Relaxed structures from a DFT study of dicobalt hexacarbonyl tert-butylacetylene adsorbed on bare cubic TaN(100), distorted

They can include metastable forms and reference structures, such as a clean host or a free molecule. Learned potentials proposed many of the starting structures, and made any amorphous part.

A slab (12 C, 2 Co, 10 H, 48 N, 6 O and 48 Ta atoms), relaxed in r2SCAN+rVV10 with the first 32 atoms held:
126
Lattice="12.4087 0 0 0 12.4087 0 0 0 29" pbc="T T F"
N 0 0 5
N 3.102 0 5
N 6.204 0 5
N 9.306 0 5
Ta 1.551 1.551 5
Ta 4.653 1.551 5
Ta 7.755 1.551 5
Ta 10.858 1.551 5
N 0 3.102 5
N 3.102 3.102 5
N 6.204 3.102 5
N 9.306 3.102 5
Ta 1.551 4.653 5
Ta 4.653 4.653 5
Ta 7.755 4.653 5
Ta 10.858 4.653 5
N 0 6.204 5
N 3.102 6.204 5
N 6.204 6.204 5
N 9.306 6.204 5
Ta 1.551 7.755 5
Ta 4.653 7.755 5
Ta 7.755 7.755 5
Ta 10.858 7.755 5
N 0 9.306 5
N 3.102 9.306 5
N 6.204 9.306 5
N 9.306 9.306 5
Ta 1.551 10.858 5
Ta 4.653 10.858 5
Ta 7.755 10.858 5
Ta 10.858 10.858 5
Ta 9.122 0.013 7.136
N 4.643 1.35 7.074
N 10.858 1.39 7.131
N 1.606 1.712 7.108
N 7.748 1.743 7.05
Ta 9.452 3.112 7.129
N 1.62 4.488 7.112
N 7.734 4.478 7.148
N 4.654 4.84 7.138
Ta 9.136 6.198 7.129
N 4.656 7.549 7.06
N 10.826 7.592 7.128
N 7.783 7.921 7.108
N 1.567 7.95 7.094
Ta 3.324 9.293 7.135
Ta 6.054 9.303 7.142
Ta 9.438 9.341 7.116
N 1.58 10.661 7.098
N 10.853 11.048 7.11
Ta 2.942 12.382 7.131
Ta 6.366 12.394 7.146
Ta 0.151 0.003 7.204
Ta 3.313 3.087 7.164
Ta 12.338 3.105 7.213
N 10.844 4.829 7.153
Ta 0.136 6.205 7.197
Ta 2.924 6.223 7.158
Ta 12.294 9.309 7.228
N 7.762 10.717 7.188
N 4.653 10.999 7.184
Ta 6.055 3.073 7.281
Ta 6.334 6.232 7.308
Ta 1.428 1.643 9.227
Ta 11.003 1.664 9.233
Ta 1.434 4.587 9.232
Ta 4.739 4.643 9.237
Ta 7.67 4.731 9.241
Ta 1.456 7.748 9.193
Ta 10.98 7.827 9.215
Ta 10.96 10.786 9.197
Ta 1.458 10.855 9.187
Ta 7.73 1.482 9.27
Ta 4.687 1.588 9.271
Ta 10.985 4.552 9.252
Ta 7.702 7.676 9.296
Ta 4.71 7.801 9.28
N 3.079 9.341 9.284
N 9.353 9.321 9.319
N 6.219 9.39 9.287
N 6.191 12.338 9.311
N 3.051 12.393 9.294
N 9.369 12.382 9.272
N 3.103 3.128 9.428
N 9.329 3.111 9.38
N 3.063 6.196 9.371
N 9.334 6.196 9.369
N 12.383 0.02 9.573
N 6.269 3.117 9.582
N 12.376 6.195 9.598
N 6.136 6.193 9.658
N 0.054 9.306 9.734
Ta 4.646 10.903 9.798
Ta 7.773 10.858 9.795
N 0.021 3.111 9.943
O 4.602 1.21 11.363
O 7.827 1.152 11.357
O 4.634 8.21 11.367
O 7.757 8.152 11.372
C 7.764 9.398 11.485
C 4.634 9.451 11.505
C 7.808 12.327 11.546
C 4.618 12.382 11.534
Co 7.743 10.848 12.467
Co 4.664 10.902 12.469
C 9.094 10.625 13.535
C 3.296 10.754 13.529
H 5.484 1.785 13.578
C 6.191 10.185 13.552
H 7.246 1.705 13.666
C 6.213 11.502 13.687
H 6.178 9.268 14.12
C 6.327 1.56 14.232
O 10.032 10.433 14.171
O 2.344 10.611 14.157
C 6.234 0.137 14.777
H 4.075 0.282 15.021
H 6.318 2.268 15.064
H 8.376 0.05 15.161
C 4.95 0.003 15.608
C 7.441 12.276 15.688
H 4.815 11.392 15.975
H 7.442 11.248 16.056
H 7.401 0.54 16.547
H 5.007 0.673 16.469

A slab (12 C, 2 Co, 10 H, 48 N, 6 O and 48 Ta atoms), relaxed in r2SCAN+rVV10 with the first 32 atoms held:
126
Lattice="12.4087 0 0 0 12.4087 0 0 0 29" pbc="T T F"
N 0 0 5
N 3.102 0 5
N 6.204 0 5
N 9.306 0 5
Ta 1.551 1.551 5
Ta 4.653 1.551 5
Ta 7.755 1.551 5
Ta 10.858 1.551 5
N 0 3.102 5
N 3.102 3.102 5
N 6.204 3.102 5
N 9.306 3.102 5
Ta 1.551 4.653 5
Ta 4.653 4.653 5
Ta 7.755 4.653 5
Ta 10.858 4.653 5
N 0 6.204 5
N 3.102 6.204 5
N 6.204 6.204 5
N 9.306 6.204 5
Ta 1.551 7.755 5
Ta 4.653 7.755 5
Ta 7.755 7.755 5
Ta 10.858 7.755 5
N 0 9.306 5
N 3.102 9.306 5
N 6.204 9.306 5
N 9.306 9.306 5
Ta 1.551 10.858 5
Ta 4.653 10.858 5
Ta 7.755 10.858 5
Ta 10.858 10.858 5
N 7.701 4.46 7.04
N 10.804 1.376 7.122
N 1.504 1.742 7.074
N 7.797 1.728 7.091
Ta 3.264 3.093 7.118
Ta 6.01 3.06 7.09
Ta 9.458 3.153 7.141
N 1.513 4.457 7.089
N 10.899 4.859 7.093
Ta 2.974 6.131 7.143
N 4.645 7.537 7.107
N 10.833 7.571 7.128
N 1.639 7.895 7.106
N 7.801 7.914 7.084
Ta 9.489 9.303 7.118
N 1.627 10.707 7.109
N 7.737 10.668 7.109
N 4.658 11.039 7.104
N 10.851 11.041 7.148
Ta 9.107 12.388 7.134
Ta 0.141 0.005 7.234
Ta 6.335 0.04 7.248
Ta 2.941 0.056 7.171
N 4.621 1.384 7.224
N 4.668 4.756 7.156
Ta 0.151 6.207 7.247
Ta 6.362 6.177 7.218
Ta 9.142 6.156 7.211
Ta 3.295 9.292 7.151
Ta 12.351 9.304 7.187
Ta 12.235 3.102 7.264
Ta 6.095 9.274 7.253
Ta 1.534 1.474 9.243
Ta 10.957 1.633 9.207
N 3.105 3.149 9.228
N 6.222 3.192 9.187
Ta 1.458 4.746 9.192
Ta 4.723 7.739 9.206
Ta 1.42 7.856 9.232
Ta 10.971 7.873 9.234
Ta 4.648 10.703 9.208
Ta 1.431 10.781 9.237
Ta 7.688 10.807 9.193
Ta 10.986 10.779 9.243
Ta 7.631 1.438 9.291
N 9.284 3.01 9.305
Ta 10.895 4.626 9.292
Ta 7.861 4.771 9.272
Ta 7.68 7.774 9.264
N 9.289 12.366 9.344
N 3.119 6.149 9.36
N 6.107 6.12 9.414
N 9.392 6.333 9.365
N 9.329 9.335 9.396
N 3.117 12.35 9.364
N 3.082 9.255 9.473
N 6.131 12.209 9.512
Ta 4.828 1.515 9.579
N 0.074 3.115 9.568
N 12.362 6.256 9.595
N 12.357 12.399 9.602
N 6.175 9.299 9.652
Ta 4.617 4.511 9.916
N 0.008 9.316 9.949
H 6.22 4.146 10.955
C 6.131 1.718 11.287
O 7.35 1.493 11.435
O 2.012 1.676 11.421
O 10.381 4.512 11.421
O 7.77 7.769 11.504
C 9.184 4.574 11.631
C 3.125 2.027 11.704
H 1.848 5.656 11.72
H 3.706 7.333 11.748
Co 4.719 2.59 12.048
C 5.785 4.401 11.961
C 4.428 4.729 11.955
C 7.627 6.674 11.964
Co 7.687 5.014 12.291
C 2.129 5.319 12.729
H 1.854 4.268 12.836
C 3.986 7.005 12.759
H 5.056 7.168 12.9
C 3.627 5.522 12.964
H 1.535 5.906 13.433
H 3.441 7.635 13.466
C 5.175 2.227 13.71
C 7.806 4.511 13.976
C 3.97 5.136 14.405
H 3.63 4.124 14.626
H 5.047 5.185 14.576
O 5.504 1.923 14.763
O 7.911 4.235 15.082
H 3.479 5.817 15.103

A slab (12 C, 2 Co, 10 H, 48 N, 6 O and 48 Ta atoms), relaxed in r2SCAN+rVV10 with the first 32 atoms held:
126
Lattice="12.4087 0 0 0 12.4087 0 0 0 29" pbc="T T F"
N 0 0 5
N 3.102 0 5
N 6.204 0 5
N 9.306 0 5
Ta 1.551 1.551 5
Ta 4.653 1.551 5
Ta 7.755 1.551 5
Ta 10.858 1.551 5
N 0 3.102 5
N 3.102 3.102 5
N 6.204 3.102 5
N 9.306 3.102 5
Ta 1.551 4.653 5
Ta 4.653 4.653 5
Ta 7.755 4.653 5
Ta 10.858 4.653 5
N 0 6.204 5
N 3.102 6.204 5
N 6.204 6.204 5
N 9.306 6.204 5
Ta 1.551 7.755 5
Ta 4.653 7.755 5
Ta 7.755 7.755 5
Ta 10.858 7.755 5
N 0 9.306 5
N 3.102 9.306 5
N 6.204 9.306 5
N 9.306 9.306 5
Ta 1.551 10.858 5
Ta 4.653 10.858 5
Ta 7.755 10.858 5
Ta 10.858 10.858 5
N 7.748 1.743 7.049
Ta 9.121 0.013 7.136
N 4.643 1.351 7.075
N 10.858 1.389 7.13
N 1.606 1.712 7.108
Ta 9.453 3.112 7.129
N 1.62 4.489 7.113
N 7.735 4.478 7.148
N 4.654 4.84 7.139
Ta 9.135 6.199 7.129
N 4.657 7.55 7.059
N 10.826 7.592 7.127
N 7.782 7.922 7.107
N 1.566 7.95 7.094
Ta 3.323 9.293 7.136
Ta 6.054 9.303 7.142
Ta 9.438 9.341 7.116
N 1.579 10.661 7.098
N 10.852 11.048 7.11
Ta 2.943 12.381 7.13
Ta 6.366 12.394 7.145
Ta 0.15 0.002 7.205
Ta 3.313 3.087 7.162
Ta 12.338 3.105 7.213
N 10.843 4.829 7.152
Ta 0.136 6.205 7.198
Ta 2.925 6.224 7.158
Ta 12.293 9.309 7.228
N 7.763 10.717 7.189
N 4.653 10.999 7.186
Ta 6.055 3.074 7.282
Ta 6.335 6.232 7.308
Ta 1.428 1.642 9.227
Ta 11.002 1.663 9.232
Ta 1.434 4.588 9.232
Ta 4.739 4.643 9.237
Ta 7.669 4.729 9.241
Ta 1.456 7.745 9.193
Ta 10.98 7.825 9.215
Ta 10.96 10.787 9.196
Ta 1.459 10.857 9.187
Ta 7.732 1.484 9.268
Ta 4.689 1.59 9.273
Ta 10.984 4.553 9.251
Ta 7.703 7.676 9.296
Ta 4.709 7.803 9.279
N 3.078 9.342 9.284
N 9.353 9.321 9.32
N 6.22 9.39 9.288
N 6.194 12.339 9.309
N 3.05 12.394 9.296
N 9.368 12.382 9.271
N 3.102 3.127 9.427
N 9.329 3.111 9.381
N 3.063 6.196 9.373
N 9.334 6.196 9.37
N 12.383 0.02 9.575
N 6.268 3.117 9.584
N 12.376 6.195 9.601
N 6.136 6.194 9.656
N 0.055 9.305 9.729
Ta 4.647 10.905 9.796
Ta 7.773 10.855 9.795
N 0.021 3.111 9.941
O 7.826 1.148 11.352
O 4.607 1.213 11.368
O 4.633 8.21 11.366
O 7.757 8.15 11.374
C 7.765 9.395 11.492
C 4.634 9.451 11.503
C 7.806 12.323 11.541
C 4.622 12.383 11.533
Co 7.743 10.848 12.469
Co 4.666 10.903 12.466
H 5.915 1.837 13.43
C 9.098 10.655 13.538
C 3.293 10.766 13.522
C 6.186 10.188 13.555
C 6.214 11.505 13.686
H 7.613 1.541 13.814
H 6.174 9.273 14.126
O 2.339 10.636 14.148
C 6.602 1.534 14.22
O 10.043 10.489 14.171
H 4.107 0.575 14.733
C 6.243 0.153 14.765
H 6.55 2.268 15.028
C 4.865 0.225 15.436
H 8.289 12.162 15.407
H 4.558 11.661 15.825
C 7.281 12.149 15.82
H 7.075 11.15 16.209
H 4.909 0.928 16.27
H 7.251 0.447 16.652

A slab (12 C, 2 Co, 10 H, 48 N, 6 O and 48 Ta atoms), relaxed in r2SCAN+rVV10 with the first 32 atoms held:
126
Lattice="12.4087 0 0 0 12.4087 0 0 0 29" pbc="T T F"
N 0 0 5
N 3.102 0 5
N 6.204 0 5
N 9.306 0 5
Ta 1.551 1.551 5
Ta 4.653 1.551 5
Ta 7.755 1.551 5
Ta 10.858 1.551 5
N 0 3.102 5
N 3.102 3.102 5
N 6.204 3.102 5
N 9.306 3.102 5
Ta 1.551 4.653 5
Ta 4.653 4.653 5
Ta 7.755 4.653 5
Ta 10.858 4.653 5
N 0 6.204 5
N 3.102 6.204 5
N 6.204 6.204 5
N 9.306 6.204 5
Ta 1.551 7.755 5
Ta 4.653 7.755 5
Ta 7.755 7.755 5
Ta 10.858 7.755 5
N 0 9.306 5
N 3.102 9.306 5
N 6.204 9.306 5
N 9.306 9.306 5
Ta 1.551 10.858 5
Ta 4.653 10.858 5
Ta 7.755 10.858 5
Ta 10.858 10.858 5
Ta 2.881 0 7.143
Ta 9.106 0 7.149
N 4.578 1.381 7.095
N 10.778 1.399 7.1
N 7.761 1.737 7.101
N 1.58 1.764 7.129
N 1.561 4.495 7.125
N 4.709 4.846 7.056
N 10.901 4.844 7.066
Ta 6.457 6.204 7.083
Ta 9.152 6.204 7.122
N 4.711 7.562 7.055
N 10.901 7.564 7.066
N 1.56 7.914 7.124
N 1.58 10.644 7.129
N 7.762 10.671 7.101
N 4.577 11.027 7.094
N 10.777 11.009 7.1
Ta 0.057 0 7.173
Ta 6.274 -0.001 7.209
Ta 3.291 3.145 7.174
Ta 6.05 3.102 7.167
Ta 12.255 3.11 7.22
Ta 9.456 3.16 7.151
N 7.761 4.497 7.202
Ta 3.029 6.205 7.248
N 7.761 7.91 7.201
Ta 9.456 9.248 7.151
Ta 3.291 9.263 7.173
Ta 6.05 9.307 7.167
Ta 12.255 9.299 7.219
Ta 0.153 6.204 7.294
Ta 4.751 1.446 9.201
Ta 7.664 1.445 9.206
Ta 1.45 1.466 9.231
Ta 10.991 1.462 9.219
Ta 1.495 4.725 9.24
N 6.252 6.205 9.25
N 9.266 6.205 9.247
Ta 1.496 7.683 9.239
Ta 1.449 10.941 9.231
Ta 10.991 10.947 9.219
Ta 4.752 10.961 9.201
Ta 7.665 10.963 9.205
N 9.282 3.029 9.294
Ta 4.639 4.625 9.258
Ta 10.87 4.601 9.28
Ta 4.639 7.781 9.256
Ta 10.871 7.807 9.28
N 9.281 9.379 9.295
N 3.078 -0.001 9.442
N 9.315 0 9.434
N 3.092 3.047 9.377
N 6.241 3.077 9.357
N 6.241 9.33 9.356
N 3.093 9.361 9.376
N 0.055 3.094 9.548
N 3.087 6.203 9.545
N 0.055 9.314 9.548
N 12.357 6.204 9.599
Ta 7.739 4.641 9.779
Ta 7.741 7.768 9.78
N 0.01 0 9.922
N 6.199 -0.001 9.877
O 5.021 7.818 11.349
O 5.018 4.586 11.354
O 10.432 4.571 11.366
O 10.433 7.838 11.367
C 6.252 4.628 11.533
C 9.188 4.622 11.475
C 6.255 7.78 11.532
C 9.19 7.787 11.478
Co 7.736 4.677 12.45
Co 7.737 7.734 12.453
C 7.906 3.303 13.496
H 4.426 5.565 13.537
C 8.444 6.202 13.54
C 7.909 9.107 13.499
C 7.129 6.207 13.687
H 4.546 7.318 13.725
O 8.059 2.348 14.117
H 9.368 6.202 14.096
O 8.067 10.064 14.116
C 4.667 6.365 14.238
C 6.088 6.213 14.78
H 5.891 4.051 14.946
H 3.956 6.325 15.067
H 6.232 8.339 15.239
C 6.187 4.898 15.565
C 6.389 7.38 15.732
H 7.202 4.726 15.931
H 7.417 7.339 16.099
H 5.515 4.942 16.425
H 5.714 7.33 16.589

The free adsorbate (12 C, 2 Co, 10 H and 6 O atoms), relaxed in r2SCAN+rVV10:
30
pbc="F F F"
C 1.165 0.626 2.236
C 0.028 0.881 1.236
C -1.309 0.892 1.992
C 0.239 2.231 0.554
C 0.006 -0.245 0.245
C 0 -1.586 0.174
Co 1.203 -0.882 -1.176
C 1.436 0.566 -2.188
O 1.575 1.497 -2.836
C 1.459 -2.291 -2.245
O 1.625 -3.204 -2.909
C 2.731 -0.938 -0.328
O 3.737 -0.999 0.212
Co -1.243 -0.874 -1.137
C -2.722 -1.05 -0.22
O -3.688 -1.194 0.375
C -1.579 0.623 -2.047
O -1.802 1.585 -2.62
C -1.502 -2.218 -2.282
O -1.667 -3.088 -3.003
H 1.157 1.401 3.005
H 2.137 0.654 1.742
H 1.051 -0.344 2.722
H -1.512 -0.077 2.451
H -1.276 1.645 2.781
H -2.134 1.138 1.322
H 1.205 2.265 0.048
H -0.541 2.429 -0.182
H 0.216 3.032 1.295
H 0.006 -2.474 0.786

A slab (12 C, 2 Co, 10 H, 48 N, 6 O and 48 Ta atoms), relaxed in rev-vdW-DF2 with the first 32 atoms held:
126
Lattice="12.4534 0 0 0 12.4534 0 0 0 29.1044" pbc="T T F"
N 0 0 5.018
N 3.113 0 5.018
N 6.226 0 5.018
N 9.339 0 5.018
Ta 1.557 1.557 5.018
Ta 4.67 1.557 5.018
Ta 7.783 1.557 5.018
Ta 10.897 1.557 5.018
N 0 3.113 5.018
N 3.113 3.113 5.018
N 6.226 3.113 5.018
N 9.339 3.113 5.018
Ta 1.557 4.67 5.018
Ta 4.67 4.67 5.018
Ta 7.783 4.67 5.018
Ta 10.897 4.67 5.018
N 0 6.226 5.018
N 3.113 6.226 5.018
N 6.226 6.226 5.018
N 9.339 6.226 5.018
Ta 1.557 7.783 5.018
Ta 4.67 7.783 5.018
Ta 7.783 7.783 5.018
Ta 10.897 7.783 5.018
N 0 9.339 5.018
N 3.113 9.339 5.018
N 6.226 9.339 5.018
N 9.339 9.339 5.018
Ta 1.557 10.897 5.018
Ta 4.67 10.897 5.018
Ta 7.783 10.897 5.018
Ta 10.897 10.897 5.018
N 4.658 1.384 7.111
N 10.895 1.384 7.143
N 1.584 1.716 7.15
N 7.767 1.739 7.081
N 4.684 7.603 7.084
N 10.868 7.622 7.149
N 1.559 7.954 7.144
N 7.795 7.958 7.112
N 1.571 10.713 7.136
N 10.881 11.08 7.135
Ta 0.128 -0.001 7.24
Ta 9.15 0.012 7.164
Ta 3.288 3.106 7.185
Ta 9.478 3.106 7.185
Ta 12.347 3.115 7.24
N 1.59 4.506 7.17
N 7.771 4.498 7.178
N 4.681 4.843 7.177
N 10.861 4.833 7.169
Ta 0.105 6.223 7.24
Ta 2.975 6.233 7.185
Ta 9.164 6.234 7.185
Ta 3.302 9.33 7.164
Ta 12.324 9.339 7.239
Ta 6.083 9.357 7.173
Ta 9.473 9.361 7.159
N 7.791 10.759 7.217
N 4.662 11.036 7.218
Ta 2.981 12.431 7.158
Ta 6.369 12.44 7.178
Ta 6.089 3.088 7.303
Ta 6.364 6.254 7.303
Ta 1.473 10.933 9.232
Ta 10.98 10.865 9.232
Ta 7.761 1.513 9.312
Ta 1.455 1.56 9.257
Ta 4.697 1.599 9.319
Ta 10.991 1.616 9.251
Ta 4.738 4.637 9.283
Ta 10.982 4.644 9.28
Ta 1.47 4.702 9.28
Ta 7.714 4.697 9.284
Ta 1.459 7.72 9.251
Ta 7.754 7.739 9.322
Ta 4.697 7.821 9.316
Ta 10.998 7.776 9.256
N 3.062 9.365 9.324
N 6.24 9.413 9.328
N 6.218 12.379 9.339
N 9.386 12.423 9.327
N 3.092 3.132 9.448
N 9.392 9.355 9.361
N 3.063 12.437 9.361
N 9.366 3.127 9.454
N 3.088 6.214 9.454
N 9.359 6.206 9.45
N 6.27 3.122 9.624
N 6.183 6.213 9.623
N 12.417 0.014 9.665
N 0.03 3.125 9.735
N 12.423 6.215 9.743
N 0.035 9.327 9.658
Ta 4.654 10.906 9.826
Ta 7.801 10.877 9.834
O 7.846 1.142 11.404
O 4.628 1.196 11.421
O 7.799 8.149 11.425
O 4.637 8.195 11.415
C 4.647 9.446 11.533
C 7.792 9.401 11.535
C 4.64 12.403 11.572
C 7.822 12.353 11.581
Co 4.688 10.909 12.507
Co 7.751 10.868 12.52
H 5.968 1.826 13.51
C 3.292 10.757 13.548
C 6.199 10.189 13.614
C 9.13 10.697 13.579
C 6.223 11.515 13.752
H 7.667 1.487 13.917
H 6.189 9.269 14.192
O 10.099 10.546 14.195
O 2.316 10.611 14.154
C 6.643 1.496 14.312
C 6.245 0.113 14.841
H 4.105 0.569 14.762
H 6.595 2.23 15.131
C 4.849 0.209 15.485
H 8.276 12.108 15.531
H 4.518 11.69 15.878
C 7.251 12.126 15.922
H 4.887 0.921 16.324
H 7.007 11.126 16.311
H 7.224 0.385 16.76

A slab (12 C, 2 Co, 10 H, 48 N, 6 O and 48 Ta atoms), relaxed in vdW-DF2 with the first 32 atoms held:
126
Lattice="12.7711 0 0 0 12.7711 0 0 0 29.8468" pbc="T T F"
N 0 0 5.146
N 3.193 0 5.146
N 6.385 0 5.146
N 9.578 0 5.146
Ta 1.596 1.596 5.146
Ta 4.789 1.596 5.146
Ta 7.981 1.596 5.146
Ta 11.175 1.596 5.146
N 0 3.193 5.146
N 3.193 3.193 5.146
N 6.385 3.193 5.146
N 9.578 3.193 5.146
Ta 1.596 4.789 5.146
Ta 4.789 4.789 5.146
Ta 7.981 4.789 5.146
Ta 11.175 4.789 5.146
N 0 6.385 5.146
N 3.193 6.385 5.146
N 6.385 6.385 5.146
N 9.578 6.385 5.146
Ta 1.596 7.981 5.146
Ta 4.789 7.981 5.146
Ta 7.981 7.981 5.146
Ta 11.175 7.981 5.146
N 0 9.578 5.146
N 3.193 9.578 5.146
N 6.385 9.578 5.146
N 9.578 9.578 5.146
Ta 1.596 11.175 5.146
Ta 4.789 11.175 5.146
Ta 7.981 11.175 5.146
Ta 11.175 11.175 5.146
N 4.796 1.361 7.278
N 8.026 1.811 7.278
Ta 9.648 3.392 7.33
N 1.679 4.623 7.339
N 4.772 7.754 7.273
N 8.061 8.048 7.342
N 1.675 8.204 7.317
Ta 9.688 9.652 7.318
N 1.674 11.022 7.312
N 7.972 11.02 7.349
N 4.823 11.309 7.316
N 11.182 11.38 7.347
Ta 0.165 0.033 7.389
Ta 3.023 0.006 7.36
N 11.117 1.542 7.351
N 1.678 1.766 7.356
Ta 3.437 3.155 7.394
N 7.846 4.679 7.377
N 4.781 4.96 7.372
N 11.306 4.963 7.404
Ta 9.516 6.258 7.358
Ta 0.193 6.421 7.4
Ta 2.979 6.398 7.38
N 11.145 7.849 7.355
Ta 6.243 9.529 7.379
Ta 3.471 9.561 7.351
Ta 6.568 12.756 7.37
Ta 9.397 12.766 7.359
Ta 6.215 3.151 7.492
Ta 12.744 3.21 7.499
Ta 12.72 9.597 7.457
Ta 6.457 6.425 7.586
Ta 11.328 1.771 9.524
Ta 1.467 8.098 9.515
Ta 11.351 8.124 9.532
N 3.205 9.634 9.541
Ta 1.465 11.086 9.501
Ta 11.333 11.056 9.518
N 3.179 12.72 9.522
N 9.595 12.741 9.512
Ta 7.892 1.509 9.555
Ta 4.823 1.623 9.556
Ta 1.426 1.754 9.556
N 9.616 3.213 9.611
Ta 1.482 4.706 9.554
Ta 11.347 4.677 9.583
Ta 4.931 4.865 9.576
Ta 7.899 4.932 9.575
N 3.183 6.418 9.589
N 9.619 6.418 9.622
Ta 7.924 7.877 9.623
Ta 4.893 8.013 9.605
N 9.644 9.621 9.573
N 6.431 9.688 9.565
N 6.368 12.676 9.609
N 3.204 3.223 9.67
N 12.749 0.038 9.76
N 6.458 3.244 9.825
N 12.765 6.403 9.81
N 6.347 6.378 10.093
Ta 8.016 11.2 10.153
Ta 4.789 11.277 10.156
N 0.023 3.219 10.32
N 0.038 9.594 10.254
O 8.036 1.181 11.712
O 4.707 1.255 11.713
O 4.797 8.534 11.735
O 8.012 8.462 11.732
C 4.726 0.011 11.918
C 8.029 9.718 11.869
C 4.767 9.78 11.908
C 8.06 12.718 11.951
Co 8.028 11.199 12.896
Co 4.766 11.272 12.901
H 7.221 1.833 13.995
C 9.41 10.952 14.011
C 3.361 11.147 14.007
H 5.456 1.788 14.072
C 6.389 10.59 14.051
C 6.405 11.89 14.193
C 6.37 1.642 14.649
H 6.371 9.658 14.59
O 10.344 10.755 14.665
O 2.405 11.03 14.65
C 6.432 0.218 15.252
H 8.618 0.288 15.481
H 6.386 2.377 15.458
H 4.274 0.198 15.684
C 7.737 0.078 16.088
C 5.214 0.016 16.203
H 7.835 11.847 16.512
H 5.195 11.776 16.616
H 7.714 0.797 16.911
H 5.285 0.725 17.031

A slab (48 N and 48 Ta atoms), relaxed in rev-vdW-DF2 with the first 32 atoms held:
96
Lattice="12.4534 0 0 0 12.4534 0 0 0 29.1044" pbc="T T F"
N 0 0 5.018
N 3.113 0 5.018
N 6.226 0 5.018
N 9.339 0 5.018
Ta 1.557 1.557 5.018
Ta 4.67 1.557 5.018
Ta 7.783 1.557 5.018
Ta 10.897 1.557 5.018
N 0 3.113 5.018
N 3.113 3.113 5.018
N 6.226 3.113 5.018
N 9.339 3.113 5.018
Ta 1.557 4.67 5.018
Ta 4.67 4.67 5.018
Ta 7.783 4.67 5.018
Ta 10.897 4.67 5.018
N 0 6.226 5.018
N 3.113 6.226 5.018
N 6.226 6.226 5.018
N 9.339 6.226 5.018
Ta 1.557 7.783 5.018
Ta 4.67 7.783 5.018
Ta 7.783 7.783 5.018
Ta 10.897 7.783 5.018
N 0 9.339 5.018
N 3.113 9.339 5.018
N 6.226 9.339 5.018
N 9.339 9.339 5.018
Ta 1.557 10.897 5.018
Ta 4.67 10.897 5.018
Ta 7.783 10.897 5.018
Ta 10.897 10.897 5.018
Ta 2.95 0 7.167
Ta 9.176 0 7.168
N 4.654 1.38 7.156
N 10.881 1.379 7.156
N 1.571 1.733 7.158
N 7.798 1.733 7.157
Ta 3.277 3.113 7.168
Ta 9.505 3.112 7.168
N 1.572 4.493 7.157
N 7.8 4.493 7.157
N 4.653 4.846 7.156
N 10.88 4.846 7.155
Ta 2.95 6.227 7.168
Ta 9.175 6.227 7.168
N 4.655 7.607 7.156
N 10.88 7.607 7.156
N 1.571 7.96 7.158
N 7.798 7.961 7.157
Ta 3.277 9.339 7.168
Ta 9.505 9.34 7.168
N 1.573 10.72 7.158
N 7.8 10.719 7.157
N 4.653 11.073 7.156
N 10.879 11.073 7.156
Ta 0.116 -0.001 7.255
Ta 6.344 -0.001 7.254
Ta 6.11 3.113 7.254
Ta 12.335 3.112 7.253
Ta 0.115 6.227 7.255
Ta 6.343 6.226 7.254
Ta 6.109 9.34 7.253
Ta 12.335 9.34 7.252
Ta 1.472 1.51 9.269
Ta 7.699 1.513 9.267
Ta 4.754 1.595 9.265
Ta 10.98 1.59 9.265
Ta 4.754 4.636 9.266
Ta 10.98 4.637 9.265
Ta 1.472 4.717 9.268
Ta 7.699 4.711 9.268
Ta 1.473 7.737 9.268
Ta 7.699 7.739 9.267
Ta 4.754 7.819 9.265
Ta 10.981 7.815 9.266
Ta 1.471 10.943 9.268
Ta 4.754 10.861 9.265
Ta 7.698 10.939 9.267
Ta 10.98 10.864 9.265
N 3.103 0 9.428
N 9.329 -0.001 9.429
N 3.125 3.113 9.422
N 9.352 3.114 9.423
N 3.104 6.227 9.43
N 9.329 6.227 9.43
N 3.125 9.34 9.421
N 9.353 9.34 9.422
N 6.185 0 9.692
N 12.412 0 9.699
N 0.04 3.113 9.677
N 6.267 3.114 9.683
N 6.187 6.226 9.696
N 12.413 6.227 9.701
N 0.04 9.339 9.676
N 6.268 9.34 9.68
